Relaxed structures from a DFT study of the reaction O-SiPh(OMe)2* + H2O → O-SiPh(OH)(OMe)* + MeOH (co-reactant's ligand exchange; following O-H* + SiPh(OMe)3 → O-SiPh(OMe)2* + MeOH; the grafted Si is bonded to one O of the surface) on amorphous SiO2 with 4.1 OH per nm²

They can include metastable forms and reference structures, such as a clean host or a free molecule. Learned potentials proposed many of the starting structures, and made any amorphous part.

A slab (C8H22O62Si30), relaxed in r2SCAN+rVV10 with the first 34 atoms held:
122
Lattice="12.0481 0 0 -0.1842 12.0409 0 0 0 27.5" pbc="T T F"
H 6.495 8.504 6
H 1.397 2.37 6.221
H 5.891 4.253 6.189
H 11.44 11.547 6.236
O 0.269 11.59 6.618
O 0.771 2.226 6.933
O 8.161 3.645 7.092
H 10.634 4.226 7.212
Si 6.606 3.958 7.436
Si 6.571 8.685 7.449
Si 0.771 0.764 7.654
O 7.192 10.182 7.744
H 2.94 4.14 7.884
Si 9.444 3.98 8.027
O 5.941 2.668 8.148
O 7.549 7.546 8.092
O 5.076 8.57 8.086
O 2.237 0.405 8.21
O 6.488 5.182 8.481
O 9.145 0.083 8.704
O 11.695 0.874 8.784
O 9.067 5.368 8.81
O 3.884 10.753 8.875
O 9.703 2.679 8.951
Si 7.654 6.183 8.968
Si 7.948 10.878 9
Si 3.326 0.06 9.346
Si 10.2 1.178 9.301
Si 4.285 9.267 9.312
O 8.806 9.659 9.647
O 2.968 8.441 9.835
O 6.863 11.426 10.101
O 5.329 9.28 10.562
O 2.308 11.819 10.685
Si 3.019 4.293 9.325
O 3.03 5.889 9.441
O 4.471 1.162 9.659
Si 5.362 2.513 9.666
O 4.387 3.746 9.991
O 1.811 3.58 10.137
O 7.326 6.423 10.536
Si 2.851 7.014 10.556
O 6.521 2.608 10.81
O 10.33 1.093 10.904
O 1.394 6.776 11.225
Si 9.191 9.473 11.22
O 11.726 3.27 11.514
O 10.662 10.023 11.527
O 4.13 7.019 11.568
Si 1.294 3.311 11.651
O 8.999 7.962 11.725
Si 7.096 11.484 11.702
O 9.025 3.183 11.751
Si 10.443 2.376 11.899
Si 4.959 8.39 11.907
Si 7.604 2.435 12.003
Si 7.66 7.071 11.975
Si 2 0.28 12.141
O 7.935 0.856 12.086
O 8.164 10.356 12.105
O 1.948 1.917 12.215
O 0.319 11.801 12.383
O 6.401 7.98 12.497
O 1.684 4.582 12.606
Si 1.157 6.129 12.699
O 5.837 11.288 12.698
O 3.962 9.246 12.844
Si 11.389 10.615 12.845
O 7.95 6.023 13.159
O 11.693 6.147 13.284
O 2.754 11.614 13.269
O 10.697 1.875 13.398
O 0.173 9.358 13.423
O 7.121 2.786 13.517
O 1.932 7.209 13.646
O 10.323 11.291 13.894
Si 3.353 10.258 13.951
H 4.192 2.673 14.246
Si 5.942 11.241 14.344
H 5.612 4.694 14.43
Si 1.138 8.451 14.363
H 8.014 10.387 14.437
Si 10.327 0.766 14.512
Si 8.269 6.336 14.747
Si 7.36 1.852 14.845
Si 11.247 6.498 14.83
O 9.74 7.034 14.809
O 7.144 10.265 14.838
O 6.226 0.71 14.88
O 8.783 1.094 14.92
C 3.868 3.514 14.85
O 2.272 9.479 14.879
O 4.566 10.661 14.93
C 4.668 4.648 14.963
H 7.104 8.257 15.123
H 1.998 2.6 15.36
O 7.164 7.327 15.383
O 0.154 7.707 15.416
C 2.628 3.477 15.48
O 8.425 4.997 15.597
O 11.452 5.181 15.734
C 4.249 5.727 15.736
O 11.312 0.872 15.769
H 7.765 4.328 15.835
H 4.888 6.596 15.83
H 11.445 1.75 16.185
O 7.128 2.778 16.167
C 2.173 4.569 16.232
H 6.206 2.873 16.43
C 3.012 5.684 16.364
Si 0.44 4.617 16.858
H 2.681 6.533 16.953
O 11.941 3.094 17.181
H 1.545 2.336 18.217
O 0.394 5.55 18.185
H 11.088 7.118 18.165
H 0.043 1.39 18.31
C 0.457 2.397 18.305
H 10.365 5.521 18.462
C 11.236 6.153 18.655
H 0.197 2.906 19.234
H 11.333 6.31 19.728

A slab (C8H22O62Si30), relaxed in r2SCAN+rVV10 with the first 34 atoms held:
122
Lattice="12.0481 0 0 -0.1842 12.0409 0 0 0 27.5" pbc="T T F"
H 6.495 8.504 6
H 1.397 2.37 6.221
H 5.891 4.253 6.189
H 11.44 11.547 6.236
O 0.269 11.59 6.618
O 0.771 2.226 6.933
O 8.161 3.645 7.092
H 10.634 4.226 7.212
Si 6.606 3.958 7.436
Si 6.571 8.685 7.449
Si 0.771 0.764 7.654
O 7.192 10.182 7.744
H 2.94 4.14 7.884
Si 9.444 3.98 8.027
O 5.941 2.668 8.148
O 7.549 7.546 8.092
O 5.076 8.57 8.086
O 2.237 0.405 8.21
O 6.488 5.182 8.481
O 9.145 0.083 8.704
O 11.695 0.874 8.784
O 9.067 5.368 8.81
O 3.884 10.753 8.875
O 9.703 2.679 8.951
Si 7.654 6.183 8.968
Si 7.948 10.878 9
Si 3.326 0.06 9.346
Si 10.2 1.178 9.301
Si 4.285 9.267 9.312
O 8.806 9.659 9.647
O 2.968 8.441 9.835
O 6.863 11.426 10.101
O 5.329 9.28 10.562
O 2.308 11.819 10.685
Si 3.013 4.29 9.327
O 3.009 5.886 9.457
O 4.471 1.164 9.661
Si 5.364 2.516 9.67
O 4.382 3.748 9.988
O 1.804 3.572 10.136
O 7.32 6.418 10.537
Si 2.845 7.018 10.565
O 6.52 2.626 10.817
O 10.342 1.094 10.902
Si 9.195 9.475 11.217
O 1.394 6.792 11.254
O 11.723 3.275 11.534
O 10.679 9.996 11.511
O 4.127 7.026 11.574
Si 1.292 3.307 11.653
O 8.995 7.962 11.719
Si 7.105 11.491 11.705
O 9.033 3.186 11.766
Si 10.443 2.368 11.907
Si 4.954 8.398 11.908
O 7.955 0.865 12.043
Si 7.605 2.438 12.013
Si 7.65 7.084 11.965
Si 2.007 0.28 12.141
O 8.176 10.363 12.103
O 1.942 1.915 12.217
O 0.333 11.78 12.372
O 6.398 7.99 12.494
O 1.69 4.579 12.605
Si 1.176 6.122 12.721
O 5.861 11.317 12.726
O 3.963 9.259 12.844
Si 11.421 10.578 12.824
O 7.937 6.05 13.172
O 11.711 6.135 13.326
O 2.764 11.627 13.272
O 10.706 1.844 13.399
O 0.216 9.317 13.382
O 7.135 2.766 13.53
O 1.958 7.188 13.678
O 10.371 11.232 13.893
Si 3.368 10.276 13.955
H 4.009 2.578 14.404
Si 1.174 8.45 14.363
Si 5.954 11.275 14.377
Si 10.323 0.707 14.486
H 5.492 4.541 14.633
H 8.032 10.461 14.576
Si 8.257 6.455 14.726
O 8.758 0.946 14.818
Si 11.224 6.575 14.827
O 9.729 7.155 14.755
O 6.231 0.729 14.942
Si 7.396 1.848 14.879
O 2.287 9.491 14.884
O 7.134 10.262 14.866
O 4.574 10.672 14.936
C 3.678 3.445 14.963
C 4.514 4.548 15.102
H 7.057 8.339 15.13
H 1.759 2.602 15.4
O 7.141 7.404 15.377
O 0.168 7.731 15.425
C 2.411 3.462 15.532
O 8.353 5.103 15.632
O 11.274 0.848 15.772
O 11.225 5.274 15.804
C 4.1 5.653 15.837
H 9.26 4.879 15.889
H 4.764 6.502 15.953
H 7.523 3.691 16.089
H 11.352 1.734 16.175
O 7.313 2.745 16.196
C 1.966 4.577 16.257
C 2.838 5.664 16.415
Si 0.25 4.657 16.901
H 2.518 6.528 16.988
O 11.659 3.167 17.202
O 0.233 5.579 18.234
H 10.727 6.957 18.245
H 1.114 2.228 18.314
H 11.532 1.525 18.421
C 0.047 2.454 18.376
H 10.287 5.329 18.816
C 11.078 6.086 18.805
H 11.901 3.046 19.271
H 11.292 6.386 19.829

A slab (C7H20O62Si30), relaxed in r2SCAN+rVV10 with the first 34 atoms held:
119
Lattice="12.0481 0 0 -0.1842 12.0409 0 0 0 27.5" pbc="T T F"
H 6.495 8.504 6
H 1.397 2.37 6.221
H 5.891 4.253 6.189
H 11.44 11.547 6.235
O 0.269 11.591 6.618
O 0.771 2.226 6.933
O 8.161 3.645 7.092
H 10.633 4.226 7.212
Si 6.606 3.958 7.436
Si 6.571 8.685 7.449
Si 0.771 0.764 7.654
O 7.192 10.182 7.743
H 2.94 4.14 7.884
Si 9.444 3.98 8.027
O 5.941 2.668 8.148
O 7.549 7.546 8.092
O 5.076 8.57 8.086
O 2.237 0.405 8.21
O 6.488 5.182 8.481
O 9.145 0.083 8.704
O 11.695 0.874 8.784
O 9.067 5.368 8.81
O 3.884 10.753 8.875
O 9.703 2.679 8.951
Si 7.654 6.183 8.968
Si 7.948 10.878 9
Si 3.326 0.06 9.347
Si 10.2 1.178 9.301
Si 4.285 9.267 9.312
O 8.806 9.659 9.647
O 2.968 8.441 9.835
O 6.863 11.426 10.101
O 5.329 9.28 10.562
O 2.308 11.819 10.685
Si 3.014 4.292 9.328
O 3.013 5.888 9.457
O 4.472 1.163 9.661
Si 5.366 2.515 9.67
O 4.384 3.746 9.988
O 1.805 3.581 10.143
O 7.317 6.418 10.536
Si 2.847 7.019 10.566
O 6.523 2.624 10.817
O 10.345 1.093 10.902
Si 9.196 9.473 11.216
O 1.397 6.791 11.258
O 11.725 3.274 11.541
O 10.682 9.992 11.502
O 4.128 7.028 11.577
Si 1.293 3.31 11.659
O 8.994 7.959 11.716
Si 7.106 11.489 11.705
O 9.037 3.183 11.77
Si 10.447 2.363 11.912
Si 4.953 8.401 11.909
O 7.958 0.862 12.043
Si 7.608 2.435 12.013
Si 7.648 7.084 11.964
Si 2.007 0.283 12.14
O 8.178 10.361 12.102
O 1.945 1.916 12.215
O 0.333 11.782 12.368
O 6.398 7.994 12.494
O 1.688 4.581 12.617
Si 1.175 6.125 12.725
O 5.863 11.317 12.727
O 3.962 9.262 12.845
Si 11.423 10.577 12.813
O 7.93 6.049 13.171
O 11.706 6.148 13.321
O 2.763 11.631 13.273
O 10.712 1.835 13.404
O 0.224 9.319 13.368
O 7.14 2.762 13.531
O 1.957 7.189 13.684
O 10.368 11.223 13.88
Si 3.368 10.28 13.956
Si 1.173 8.456 14.36
Si 5.957 11.274 14.378
Si 10.326 0.694 14.486
H 3.879 2.329 14.498
H 5.388 4.283 14.599
H 8.029 10.439 14.556
Si 8.247 6.459 14.723
O 9.714 7.173 14.742
O 8.765 0.946 14.823
Si 11.209 6.595 14.816
O 6.239 0.727 14.945
Si 7.402 1.846 14.882
O 2.286 9.495 14.884
O 7.133 10.256 14.865
O 4.574 10.677 14.936
C 3.562 3.232 15.006
C 4.416 4.328 15.075
H 7.042 8.335 15.139
O 7.124 7.397 15.378
O 0.157 7.746 15.419
H 1.639 2.439 15.512
C 2.302 3.297 15.585
O 8.352 5.108 15.63
O 11.281 0.802 15.773
O 11.199 5.298 15.796
C 4.026 5.479 15.751
H 4.702 6.324 15.815
H 9.263 4.881 15.871
H 7.53 3.692 16.089
H 11.319 1.656 16.239
O 7.321 2.746 16.196
C 1.882 4.456 16.254
C 2.77 5.539 16.341
Si 0.178 4.636 16.906
H 2.472 6.436 16.873
O 11.484 3.188 17.205
H 11.621 2.835 18.089
H 11.068 7.266 18.061
O 0.2 5.568 18.23
H 10.204 5.811 18.62
C 11.148 6.362 18.67
H 11.335 6.647 19.704

A slab (C7H20O62Si30), relaxed in r2SCAN+rVV10 with the first 34 atoms held:
119
Lattice="12.0481 0 0 -0.1842 12.0409 0 0 0 27.5" pbc="T T F"
H 6.495 8.504 6
H 1.397 2.37 6.221
H 5.891 4.253 6.189
H 11.44 11.547 6.235
O 0.269 11.591 6.618
O 0.771 2.226 6.933
O 8.161 3.645 7.092
H 10.633 4.226 7.212
Si 6.606 3.958 7.436
Si 6.571 8.685 7.449
Si 0.771 0.764 7.654
O 7.192 10.182 7.743
H 2.94 4.14 7.884
Si 9.444 3.98 8.027
O 5.941 2.668 8.148
O 7.549 7.546 8.092
O 5.076 8.57 8.086
O 2.237 0.405 8.21
O 6.488 5.182 8.481
O 9.145 0.083 8.704
O 11.695 0.874 8.784
O 9.067 5.368 8.81
O 3.884 10.753 8.875
O 9.703 2.679 8.951
Si 7.654 6.183 8.968
Si 7.948 10.878 9
Si 3.326 0.06 9.347
Si 10.2 1.178 9.301
Si 4.285 9.267 9.312
O 8.806 9.659 9.647
O 2.968 8.441 9.835
O 6.863 11.426 10.101
O 5.329 9.28 10.562
O 2.308 11.819 10.685
Si 3.009 4.3 9.335
O 3.009 5.895 9.486
O 4.474 1.165 9.665
Si 5.365 2.519 9.67
O 4.381 3.748 9.987
O 1.803 3.598 10.162
O 7.322 6.404 10.541
Si 2.84 7.03 10.593
O 6.531 2.65 10.812
O 10.371 1.089 10.897
Si 9.2 9.465 11.21
O 1.404 6.799 11.312
O 10.71 9.941 11.441
O 11.741 3.269 11.582
O 4.118 7.056 11.607
Si 1.307 3.318 11.683
O 8.996 7.953 11.716
Si 7.129 11.505 11.707
O 9.079 3.19 11.761
Si 10.472 2.341 11.926
Si 4.96 8.421 11.92
O 8.006 0.879 11.968
Si 7.646 2.445 11.975
Si 7.647 7.086 11.962
Si 2.002 0.292 12.13
O 8.192 10.367 12.098
O 1.961 1.92 12.215
O 0.324 11.788 12.312
O 6.411 8.015 12.476
O 1.693 4.578 12.654
Si 11.486 10.519 12.731
Si 1.173 6.12 12.778
O 5.905 11.421 12.774
O 4.018 9.304 12.885
O 7.893 6.079 13.207
O 0.357 9.296 13.242
O 2.735 11.635 13.272
O 10.717 1.77 13.411
O 11.7 6.158 13.365
O 7.218 2.739 13.515
O 1.976 7.153 13.756
O 10.432 11.102 13.82
Si 3.371 10.312 13.974
Si 10.375 0.555 14.431
Si 1.194 8.461 14.354
Si 5.945 11.397 14.428
O 8.778 0.717 14.697
H 5.105 3.635 14.703
Si 8.137 6.622 14.732
H 3.603 1.675 14.826
Si 7.575 1.815 14.829
Si 11.167 6.631 14.85
O 9.658 7.182 14.763
H 8.005 10.699 14.849
O 2.307 9.498 14.896
O 7.103 10.371 14.946
O 6.29 0.845 15.036
O 4.546 10.813 14.951
H 7.102 8.654 15.088
C 3.273 2.633 15.209
C 4.125 3.73 15.155
O 7.092 7.698 15.288
O 0.098 7.839 15.381
H 4.366 5.819 15.616
C 1.995 2.763 15.741
C 3.711 4.956 15.665
O 11.262 0.615 15.761
H 1.339 1.9 15.75
O 7.91 5.361 15.767
H 7.871 3.747 15.884
O 11.156 5.397 15.865
O 7.955 2.781 16.057
C 2.445 5.078 16.221
H 11.23 1.445 16.281
C 1.56 3.989 16.258
H 7.406 5.65 16.535
H 2.137 6.037 16.627
H 9.997 3.104 16.725
O 10.947 3.011 16.895
Si 11.909 4.346 16.865
O -0.019 5.03 18.331
H 10.589 6.52 18.5
C 10.923 5.61 19.008
H 10.085 4.908 19.076
H 11.242 5.867 20.016

A slab (C7H20O62Si30), relaxed in r2SCAN+rVV10 with the first 34 atoms held:
119
Lattice="12.0481 0 0 -0.1842 12.0409 0 0 0 27.5" pbc="T T F"
H 6.495 8.504 6
H 1.397 2.37 6.221
H 5.891 4.253 6.189
H 11.44 11.547 6.235
O 0.269 11.591 6.618
O 0.771 2.226 6.933
O 8.161 3.645 7.092
H 10.633 4.226 7.212
Si 6.606 3.958 7.436
Si 6.571 8.685 7.449
Si 0.771 0.764 7.654
O 7.192 10.182 7.743
H 2.94 4.14 7.884
Si 9.444 3.98 8.027
O 5.941 2.668 8.148
O 7.549 7.546 8.092
O 5.076 8.57 8.086
O 2.237 0.405 8.21
O 6.488 5.182 8.481
O 9.145 0.083 8.704
O 11.695 0.874 8.784
O 9.067 5.368 8.81
O 3.884 10.753 8.875
O 9.703 2.679 8.951
Si 7.654 6.183 8.968
Si 7.948 10.878 9
Si 3.326 0.06 9.347
Si 10.2 1.178 9.301
Si 4.285 9.267 9.312
O 8.806 9.659 9.647
O 2.968 8.441 9.835
O 6.863 11.426 10.101
O 5.329 9.28 10.562
O 2.308 11.819 10.685
Si 3.014 4.292 9.327
O 3.008 5.888 9.458
O 4.471 1.165 9.661
Si 5.364 2.516 9.669
O 4.384 3.749 9.988
O 1.806 3.574 10.138
O 7.323 6.417 10.538
Si 2.842 7.019 10.566
O 6.521 2.624 10.816
O 10.346 1.097 10.902
Si 9.196 9.476 11.217
O 1.389 6.789 11.256
O 11.726 3.281 11.536
O 10.679 10.001 11.51
O 4.124 7.027 11.576
Si 1.295 3.311 11.655
O 8.997 7.963 11.718
Si 7.106 11.492 11.705
O 9.034 3.189 11.762
Si 10.446 2.373 11.906
Si 4.954 8.398 11.907
O 7.958 0.865 12.042
Si 7.607 2.438 12.01
Si 7.654 7.083 11.967
Si 2.009 0.283 12.141
O 8.176 10.363 12.103
O 1.944 1.917 12.216
O 0.336 11.783 12.377
O 6.398 7.987 12.493
O 1.698 4.581 12.608
Si 1.178 6.123 12.727
O 5.863 11.319 12.725
O 3.966 9.261 12.844
Si 11.418 10.584 12.824
O 7.946 6.053 13.175
O 2.771 11.633 13.271
O 10.708 1.85 13.398
O 11.722 6.123 13.354
O 0.209 9.322 13.385
O 7.135 2.767 13.526
O 1.961 7.202 13.67
O 10.365 11.239 13.889
Si 3.373 10.281 13.953
H 4.041 2.48 14.439
Si 1.175 8.459 14.36
Si 5.959 11.276 14.376
Si 10.324 0.714 14.485
H 5.507 4.465 14.546
H 8.04 10.465 14.571
Si 8.267 6.457 14.729
O 8.762 0.961 14.824
O 9.741 7.149 14.768
O 6.234 0.731 14.94
Si 7.394 1.854 14.879
Si 11.237 6.575 14.854
O 2.289 9.499 14.88
O 7.142 10.267 14.865
O 4.58 10.673 14.935
C 3.705 3.374 14.951
C 4.533 4.49 15.021
H 7.079 8.351 15.132
O 7.15 7.412 15.371
O 0.185 7.737 15.432
H 1.799 2.538 15.454
C 2.443 3.41 15.529
O 8.351 5.098 15.626
C 4.115 5.631 15.696
O 11.281 0.849 15.767
O 11.245 5.286 15.846
H 4.77 6.492 15.758
H 9.24 4.911 15.961
H 7.518 3.696 16.089
H 11.369 1.733 16.171
O 7.292 2.753 16.193
C 1.991 4.559 16.196
C 2.855 5.661 16.279
H 2.533 6.567 16.786
Si 0.29 4.646 16.896
O 11.723 3.151 17.195
H 1.225 2.3 18.314
O 0.232 5.547 18.252
H 11.709 1.46 18.354
C 0.141 2.436 18.355
H 1.057 5.785 18.678
H 11.918 2.978 19.262

A slab (C7H20O62Si30), relaxed in r2SCAN+rVV10 with the first 34 atoms held:
119
Lattice="12.0481 0 0 -0.1842 12.0409 0 0 0 27.5" pbc="T T F"
H 6.495 8.504 6
H 1.397 2.37 6.221
H 5.891 4.253 6.189
H 11.44 11.547 6.236
O 0.269 11.59 6.618
O 0.771 2.226 6.933
O 8.161 3.645 7.092
H 10.634 4.226 7.212
Si 6.606 3.958 7.436
Si 6.571 8.685 7.449
Si 0.771 0.764 7.654
O 7.192 10.182 7.744
H 2.94 4.14 7.884
Si 9.444 3.98 8.027
O 5.941 2.668 8.148
O 7.549 7.546 8.092
O 5.076 8.57 8.086
O 2.237 0.405 8.21
O 6.488 5.182 8.481
O 9.145 0.083 8.704
O 11.695 0.874 8.784
O 9.067 5.368 8.81
O 3.884 10.753 8.875
O 9.703 2.679 8.951
Si 7.654 6.183 8.968
Si 7.948 10.878 9
Si 3.326 0.06 9.346
Si 10.2 1.178 9.301
Si 4.285 9.267 9.312
O 8.806 9.659 9.647
O 2.968 8.441 9.835
O 6.863 11.426 10.101
O 5.329 9.28 10.562
O 2.308 11.819 10.685
Si 3.013 4.292 9.328
O 3.012 5.888 9.458
O 4.471 1.164 9.661
Si 5.365 2.515 9.67
O 4.383 3.747 9.988
O 1.804 3.581 10.143
O 7.318 6.419 10.536
Si 2.846 7.019 10.568
O 6.522 2.625 10.818
O 10.345 1.093 10.902
Si 9.195 9.473 11.216
O 1.397 6.791 11.261
O 11.726 3.274 11.543
O 10.681 9.994 11.503
O 4.128 7.028 11.577
Si 1.294 3.311 11.659
O 8.995 7.96 11.717
Si 7.106 11.489 11.705
O 9.038 3.183 11.767
Si 10.447 2.364 11.912
Si 4.954 8.401 11.909
O 7.958 0.862 12.042
Si 7.609 2.435 12.012
Si 7.649 7.084 11.964
Si 2.006 0.283 12.139
O 8.178 10.361 12.102
O 1.945 1.916 12.214
O 0.332 11.784 12.368
O 6.399 7.993 12.494
O 1.69 4.581 12.616
Si 1.177 6.124 12.729
O 5.864 11.316 12.728
O 3.963 9.262 12.845
Si 11.423 10.577 12.814
O 7.932 6.049 13.17
O 11.71 6.141 13.332
O 2.763 11.631 13.272
O 10.709 1.836 13.404
O 0.224 9.319 13.367
O 7.144 2.762 13.531
O 1.958 7.191 13.686
O 10.371 11.223 13.883
Si 3.368 10.28 13.955
Si 1.173 8.458 14.361
Si 5.956 11.276 14.379
Si 10.325 0.694 14.487
H 3.861 2.298 14.483
H 5.385 4.243 14.559
H 8.033 10.46 14.59
Si 8.249 6.459 14.722
O 9.716 7.172 14.745
O 8.763 0.939 14.822
Si 11.212 6.595 14.825
O 6.236 0.73 14.943
Si 7.403 1.845 14.88
O 2.286 9.497 14.884
O 7.131 10.259 14.869
O 4.574 10.677 14.936
C 3.555 3.207 14.987
C 4.416 4.298 15.042
H 7.044 8.337 15.131
O 7.126 7.401 15.373
O 0.159 7.75 15.422
H 1.629 2.432 15.51
C 2.299 3.285 15.574
O 8.353 5.108 15.629
C 4.038 5.456 15.712
O 11.278 0.809 15.775
O 11.202 5.306 15.815
H 4.72 6.298 15.763
H 9.261 4.893 15.889
H 7.533 3.691 16.086
H 11.313 1.665 16.238
O 7.324 2.745 16.195
C 1.892 4.452 16.238
C 2.788 5.529 16.31
H 2.499 6.433 16.838
Si 0.196 4.639 16.909
O 11.502 3.192 17.215
H 11.681 2.819 18.082
H 11.019 7.197 18.107
O 0.248 5.566 18.236
C 11.193 6.319 18.733
H 10.279 5.719 18.771
H 11.441 6.647 19.741

A slab (C7H20O62Si30), relaxed in r2SCAN+rVV10 with the first 34 atoms held:
119
Lattice="12.0481 0 0 -0.1842 12.0409 0 0 0 27.5" pbc="T T F"
H 6.495 8.504 6
H 1.397 2.37 6.221
H 5.891 4.253 6.189
H 11.44 11.547 6.236
O 0.269 11.59 6.618
O 0.771 2.226 6.933
O 8.161 3.645 7.092
H 10.634 4.226 7.212
Si 6.606 3.958 7.436
Si 6.571 8.685 7.449
Si 0.771 0.764 7.654
O 7.192 10.182 7.744
H 2.94 4.14 7.884
Si 9.444 3.98 8.027
O 5.941 2.668 8.148
O 7.549 7.546 8.092
O 5.076 8.57 8.086
O 2.237 0.405 8.21
O 6.488 5.182 8.481
O 9.145 0.083 8.704
O 11.695 0.874 8.784
O 9.067 5.368 8.81
O 3.884 10.753 8.875
O 9.703 2.679 8.951
Si 7.654 6.183 8.968
Si 7.948 10.878 9
Si 3.326 0.06 9.346
Si 10.2 1.178 9.301
Si 4.285 9.267 9.312
O 8.806 9.659 9.647
O 2.968 8.441 9.835
O 6.863 11.426 10.101
O 5.329 9.28 10.562
O 2.308 11.819 10.685
Si 3.008 4.305 9.334
O 2.995 5.899 9.482
O 4.472 1.165 9.662
Si 5.362 2.518 9.669
O 4.381 3.751 9.987
O 1.798 3.611 10.16
O 7.317 6.44 10.528
Si 2.838 7.03 10.596
O 6.525 2.619 10.817
O 10.342 1.095 10.903
Si 9.207 9.47 11.207
O 1.406 6.806 11.329
O 10.691 10.017 11.446
O 11.734 3.274 11.566
O 4.132 7.037 11.591
Si 1.302 3.335 11.681
O 9.011 7.962 11.721
Si 7.111 11.478 11.701
O 9.047 3.17 11.78
Si 10.462 2.354 11.927
Si 4.967 8.404 11.917
Si 7.616 2.429 12.004
Si 7.667 7.078 11.964
Si 2.014 0.313 12.13
O 7.951 0.851 12.066
O 8.188 10.355 12.102
O 1.979 1.943 12.205
O 0.322 11.853 12.343
O 6.412 7.984 12.506
O 1.691 4.593 12.658
Si 11.444 10.608 12.747
O 5.868 11.283 12.716
Si 1.177 6.139 12.805
O 3.975 9.27 12.852
O 7.965 5.991 13.109
O 0.323 9.376 13.223
O 2.773 11.656 13.257
O 10.725 1.81 13.412
O 11.727 6.142 13.446
O 7.145 2.75 13.53
O 1.952 7.218 13.761
O 10.358 11.202 13.818
Si 3.37 10.304 13.945
Si 1.162 8.539 14.329
H 7.982 10.23 14.384
Si 5.971 11.218 14.362
Si 10.354 0.652 14.482
H 5.16 3.734 14.492
H 3.671 1.758 14.616
Si 8.308 6.222 14.696
Si 7.41 1.802 14.842
O 9.67 7.11 14.768
O 6.262 0.683 14.917
O 8.815 1.014 14.884
Si 11.215 6.69 14.918
O 2.276 9.559 14.879
O 7.138 10.206 14.852
O 4.573 10.687 14.938
C 4.207 3.801 15.006
C 3.361 2.698 15.055
H 6.946 7.916 15.28
O 8.636 4.815 15.413
O 7.092 6.977 15.449
O 0.058 7.985 15.365
H 4.483 5.863 15.549
H 1.442 1.947 15.638
C 2.103 2.808 15.639
C 3.82 5.006 15.582
O 11.305 0.67 15.77
H 7.929 4.241 15.763
O 11.392 5.609 16.073
O 7.254 2.74 16.172
C 1.685 4.018 16.203
C 2.571 5.107 16.18
H 11.243 1.501 16.284
H 10.147 3.497 16.278
H 6.376 2.755 16.568
H 2.274 6.053 16.623
O 10.954 3.159 16.697
Si 0.011 4.37 16.885
O 0.181 4.764 18.444
H 10.631 6.049 18.81
C 11.14 5.191 19.257
H 10.42 4.381 19.398
H 11.541 5.484 20.226
